Relaxed crystal structures

Ag3ScCl6 (R-3), relaxed in r2SCAN+rVV10:
{"group": "R-3", "cell": {"a": 6.751, "c": 17.528}, "sites": [["Ag", "3a", 0, 0, 0], ["Ag", "6c", 0, 0, 0.2944], ["Sc", "3b", 0, 0, 0.5], ["Cl", "18f", 0.022, 0.3124, 0.5815]]}
